Relaxed structures: P63/mmc WS2(0001) on P3121 GaAsO4(0001)

9 cells of WS2(0001) on 4 of GaAsO4(0001), with [2-1-10] along [11-20]; the film is strained by +3.7% and +3.7% in the plane and −1.2% along its normal. The learned potential PET-MAD placed the film on the substrate, for up to three pairs of terminations. DFT then relaxed up to 6 Å on each side of the interface, with the rest of the substrate held and the rest of the film rigid, and the same atoms of each slab alone.

The strained slab of P63/mmc WS2(0001) alone (72 S and 36 W atoms), relaxed in r2SCAN+rVV10:
108
Lattice="9.8516 0 0 -4.9258 8.5318 0 0 0 34.56" pbc="T T F"
S 0.933 2.485 6.548
S 4.217 2.485 6.548
S 7.501 2.484 6.548
S -0.709 5.328 6.548
S 2.575 5.328 6.548
S 5.859 5.328 6.548
S -2.351 8.172 6.548
S 0.933 8.172 6.548
S 4.217 8.172 6.548
W -0.709 1.536 8.073
W 2.575 1.536 8.073
W 5.859 1.536 8.073
W -2.351 4.38 8.073
W 0.933 4.38 8.073
W 4.217 4.38 8.073
W -3.993 7.224 8.073
W -0.709 7.224 8.073
W 2.575 7.224 8.073
S 0.933 2.484 9.598
S 4.217 2.484 9.598
S 7.501 2.484 9.598
S -0.709 5.328 9.598
S 2.575 5.328 9.598
S 5.859 5.328 9.598
S -2.351 8.172 9.598
S 0.933 8.172 9.598
S 4.217 8.172 9.598
S -0.714 1.524 12.68
S 2.57 1.524 12.68
S 5.854 1.524 12.68
S -2.356 4.368 12.68
S 0.928 4.368 12.68
S 4.212 4.368 12.68
S -3.998 7.212 12.68
S -0.714 7.212 12.68
S 2.57 7.212 12.68
W 0.929 2.472 14.21
W 4.213 2.472 14.21
W 7.496 2.472 14.21
W -0.713 5.316 14.21
W 2.57 5.316 14.21
W 5.854 5.316 14.21
W -2.355 8.16 14.21
W 0.929 8.16 14.21
W 4.213 8.16 14.21
S -0.714 1.524 15.74
S 2.57 1.524 15.74
S 5.854 1.524 15.74
S -2.356 4.368 15.74
S 0.928 4.368 15.74
S 4.212 4.368 15.74
S -3.998 7.212 15.74
S -0.714 7.212 15.74
S 2.57 7.212 15.74
S 0.928 2.473 18.814
S 4.212 2.473 18.814
S 7.495 2.473 18.814
S -0.714 5.317 18.814
S 2.57 5.317 18.814
S 5.854 5.317 18.814
S -2.356 8.161 18.814
S 0.928 8.161 18.814
S 4.212 8.161 18.814
W -0.714 1.525 20.345
W 2.57 1.525 20.345
W 5.854 1.525 20.345
W -2.356 4.369 20.345
W 0.928 4.369 20.345
W 4.212 4.369 20.345
W -3.998 7.213 20.345
W -0.714 7.213 20.345
W 2.57 7.213 20.345
S 0.927 2.473 21.875
S 4.211 2.473 21.875
S 7.495 2.473 21.875
S -0.715 5.316 21.875
S 2.569 5.316 21.875
S 5.853 5.316 21.875
S -2.357 8.16 21.875
S 0.927 8.16 21.875
S 4.211 8.16 21.875
S -0.714 1.527 24.94
S 2.57 1.527 24.94
S 5.854 1.527 24.94
S -2.356 4.371 24.94
S 0.928 4.371 24.94
S 4.212 4.371 24.94
S -3.998 7.215 24.94
S -0.714 7.215 24.94
S 2.57 7.215 24.94
W 0.928 2.474 26.471
W 4.212 2.474 26.471
W 7.496 2.474 26.471
W -0.714 5.318 26.471
W 2.57 5.318 26.471
W 5.854 5.318 26.471
W -2.356 8.162 26.471
W 0.928 8.162 26.471
W 4.212 8.162 26.471
S -0.713 1.525 28.002
S 2.571 1.525 28.002
S 5.855 1.525 28.002
S -2.355 4.369 28.002
S 0.929 4.369 28.002
S 4.213 4.369 28.002
S -3.997 7.213 28.002
S -0.713 7.213 28.002
S 2.571 7.213 28.002
